Relaxed structures from a DFT study of atomic I adsorbed on Si-terminated HfSi(210) (axes b < c < a)

They can include metastable forms and reference structures, such as a clean host or a free molecule. Learned potentials proposed many of the starting structures, and made any amorphous part.

A slab (Hf24ISi24), relaxed in rev-vdW-DF2 with the first 20 atoms held:
49
Lattice="11.48 0 0 -4.7718 9.3161 0 0 0 22.5" pbc="T T F"
Si 0.788 1.233 6
Si 4.815 4.577 6
Si -1.598 5.891 6
Si 2.429 9.235 6
Hf 9.566 1.217 6.156
Hf 3.223 2.393 6.156
Hf 7.18 5.875 6.156
Hf 0.837 7.051 6.156
Hf 6.514 2.595 6.669
Hf 0.172 3.771 6.669
Hf 4.129 7.253 6.669
Hf -2.214 8.428 6.669
Si 4.923 0.411 6.825
Si 8.95 3.754 6.825
Si 2.537 5.069 6.825
Si 6.564 8.412 6.825
Si 2.329 3.303 8.543
Si 7.395 4.618 8.543
Si -0.057 7.961 8.543
Si 5.009 9.276 8.543
Hf 4.689 4.616 8.747
Hf 0.739 1.112 8.75
Hf -1.65 5.774 8.773
Hf 2.303 9.27 8.752
Hf 4.03 1.346 9.231
Hf 9.186 2.486 9.24
Hf 1.645 6.001 9.246
Hf 6.795 7.142 9.235
Si 6.458 2.526 9.348
Si 0.082 3.764 9.354
Si 4.066 7.186 9.355
Si -2.31 8.436 9.415
Hf 2.256 3.349 11.184
Hf 7.383 4.53 11.179
Hf -0.131 7.996 11.19
Hf 4.994 9.184 11.185
Si -0.147 2.081 11.309
Si 4.967 3.322 11.345
Si -2.525 6.741 11.366
Si 2.573 7.983 11.367
Hf 6.756 1.247 11.619
Hf -0.79 4.75 11.633
Hf 4.353 5.892 11.617
Hf 1.575 0.101 11.878
Si 4.039 1.21 12.023
Si 6.648 7.15 12.015
Si 9.059 2.539 12.054
Si 1.608 5.859 12.063
I 1.337 0.338 14.622

A slab (Hf24ISi24), relaxed in rev-vdW-DF2 with the first 20 atoms held:
49
Lattice="11.48 0 0 -4.7718 9.3161 0 0 0 22.5" pbc="T T F"
Si 0.788 1.233 6
Si 4.815 4.577 6
Si -1.598 5.891 6
Si 2.429 9.235 6
Hf 9.566 1.217 6.156
Hf 3.223 2.393 6.156
Hf 7.18 5.875 6.156
Hf 0.837 7.051 6.156
Hf 6.514 2.595 6.669
Hf 0.172 3.771 6.669
Hf 4.129 7.253 6.669
Hf -2.214 8.428 6.669
Si 4.923 0.411 6.825
Si 8.95 3.754 6.825
Si 2.537 5.069 6.825
Si 6.564 8.412 6.825
Si 2.329 3.303 8.543
Si 7.395 4.618 8.543
Si -0.057 7.961 8.543
Si 5.009 9.276 8.543
Hf 2.304 9.274 8.747
Hf 0.737 1.116 8.773
Hf 4.689 4.612 8.752
Hf -1.647 5.77 8.751
Hf 4.031 1.343 9.245
Hf 9.181 2.485 9.234
Hf 1.644 6.004 9.231
Hf 6.801 7.144 9.24
Si 4.073 7.185 9.348
Si 6.452 2.528 9.354
Si 0.077 3.778 9.415
Si -2.303 8.422 9.354
Hf 2.256 3.338 11.19
Hf 7.38 4.526 11.185
Hf -0.128 8.007 11.184
Hf 4.999 9.189 11.179
Si -2.531 6.739 11.31
Si 2.582 7.982 11.347
Si -0.136 2.082 11.368
Si 4.96 3.326 11.369
Hf 1.599 0.092 11.633
Hf 6.74 1.236 11.617
Hf 4.371 5.907 11.618
Hf -0.809 4.758 11.877
Si 9.036 2.492 12.014
Si 1.654 5.869 12.023
Si 3.996 1.201 12.063
Si 6.674 7.197 12.053
I -1.042 4.977 14.622

A slab (Hf24ISi24), relaxed in rev-vdW-DF2 with the first 20 atoms held:
49
Lattice="11.48 0 0 -4.7718 9.3161 0 0 0 22.5" pbc="T T F"
Si 0.788 1.233 6
Si 4.815 4.577 6
Si -1.598 5.891 6
Si 2.429 9.235 6
Hf 9.566 1.217 6.156
Hf 3.223 2.393 6.156
Hf 7.18 5.875 6.156
Hf 0.837 7.051 6.156
Hf 6.514 2.595 6.669
Hf 0.172 3.771 6.669
Hf 4.129 7.253 6.669
Hf -2.214 8.428 6.669
Si 4.923 0.411 6.825
Si 8.95 3.754 6.825
Si 2.537 5.069 6.825
Si 6.564 8.412 6.825
Si 2.329 3.303 8.543
Si 7.395 4.618 8.543
Si -0.057 7.961 8.543
Si 5.009 9.276 8.543
Hf 2.304 9.284 8.736
Hf 0.729 1.113 8.772
Hf 4.687 4.608 8.76
Hf -1.65 5.776 8.753
Hf 4.029 1.337 9.243
Hf 9.176 2.484 9.24
Hf 1.643 5.991 9.219
Hf 6.796 7.145 9.247
Si 0.073 3.765 9.342
Si 4.069 7.189 9.345
Si 6.461 2.524 9.405
Si -2.315 8.425 9.351
Hf 2.237 3.345 11.182
Hf 7.341 4.574 11.179
Si 2.531 7.936 11.202
Hf -0.156 8.005 11.173
Hf 4.953 9.195 11.257
Si -0.155 2.097 11.395
Si 4.951 3.319 11.376
Si -2.544 6.753 11.354
Hf 1.585 0.099 11.627
Hf -0.777 4.783 11.61
Hf 4.356 5.906 11.622
Hf 6.775 1.218 11.769
Si 9.055 2.698 11.955
Si 3.988 1.199 12.065
Si 1.619 5.867 12.052
Si 6.644 7.218 12.062
I 8.299 0.211 14.069

A slab (Hf24ISi24), relaxed in rev-vdW-DF2 with the first 20 atoms held:
49
Lattice="11.48 0 0 -4.7718 9.3161 0 0 0 22.5" pbc="T T F"
Si 0.788 1.233 6
Si 4.815 4.577 6
Si -1.598 5.891 6
Si 2.429 9.235 6
Hf 9.566 1.217 6.156
Hf 3.223 2.393 6.156
Hf 7.18 5.875 6.156
Hf 0.837 7.051 6.156
Hf 6.514 2.595 6.669
Hf 0.172 3.771 6.669
Hf 4.129 7.253 6.669
Hf -2.214 8.428 6.669
Si 4.923 0.411 6.825
Si 8.95 3.754 6.825
Si 2.537 5.069 6.825
Si 6.564 8.412 6.825
Si 2.329 3.303 8.543
Si 7.395 4.618 8.543
Si -0.057 7.961 8.543
Si 5.009 9.276 8.543
Hf 4.687 4.622 8.739
Hf 2.302 9.27 8.747
Hf 0.736 1.112 8.763
Hf -1.646 5.767 8.755
Hf 4.02 1.335 9.214
Hf 1.643 6.008 9.21
Hf 6.789 7.14 9.247
Si 6.457 2.517 9.341
Hf 9.187 2.49 9.258
Si -2.318 8.417 9.347
Si 0.086 3.763 9.36
Si 4.074 7.18 9.399
Si 4.995 3.284 11.22
Hf 7.391 4.533 11.186
Hf -0.147 8.014 11.16
Hf 5 9.2 11.195
Hf 2.264 3.362 11.26
Si -2.535 6.747 11.348
Si -0.133 2.091 11.389
Si 2.583 7.986 11.351
Hf 1.6 0.095 11.625
Hf 6.748 1.234 11.62
Hf -0.815 4.747 11.628
Hf 4.347 5.857 11.742
Si 1.506 5.933 11.947
Si 4.015 1.197 12.028
Si 9.036 2.538 12.068
Si 6.652 7.203 12.063
I 3.509 4.458 14.134

A slab (Hf24ISi24), relaxed in rev-vdW-DF2 with the first 20 atoms held:
49
Lattice="11.48 0 0 -4.7718 9.3161 0 0 0 22.5" pbc="T T F"
Si 0.788 1.233 6
Si 4.815 4.577 6
Si -1.598 5.891 6
Si 2.429 9.235 6
Hf 9.566 1.217 6.156
Hf 3.223 2.393 6.156
Hf 7.18 5.875 6.156
Hf 0.837 7.051 6.156
Hf 6.514 2.595 6.669
Hf 0.172 3.771 6.669
Hf 4.129 7.253 6.669
Hf -2.214 8.428 6.669
Si 4.923 0.411 6.825
Si 8.95 3.754 6.825
Si 2.537 5.069 6.825
Si 6.564 8.412 6.825
Si 2.329 3.303 8.543
Si 7.395 4.618 8.543
Si -0.057 7.961 8.543
Si 5.009 9.276 8.543
Hf -1.639 5.759 8.748
Hf 2.304 9.288 8.725
Hf 0.736 1.103 8.766
Hf 4.686 4.625 8.765
Hf 4.03 1.345 9.245
Hf 9.185 2.486 9.248
Hf 1.644 5.991 9.22
Hf 6.804 7.133 9.236
Si -2.304 8.418 9.339
Si 6.453 2.535 9.36
Si 0.081 3.75 9.35
Si 4.076 7.184 9.382
Hf 2.236 3.356 11.181
Hf 7.39 4.534 11.187
Hf -0.152 8.011 11.173
Si 2.51 7.982 11.193
Si -2.487 6.724 11.31
Hf 4.981 9.163 11.271
Si -0.145 2.063 11.376
Si 4.949 3.349 11.362
Hf 1.611 0.079 11.629
Hf 6.74 1.244 11.627
Hf -0.778 4.735 11.627
Hf 4.364 5.957 11.744
Si 1.595 5.886 12.042
Si 6.781 7.163 12.021
Si 4 1.211 12.068
Si 9.04 2.547 12.055
I 4.345 7.862 14.061
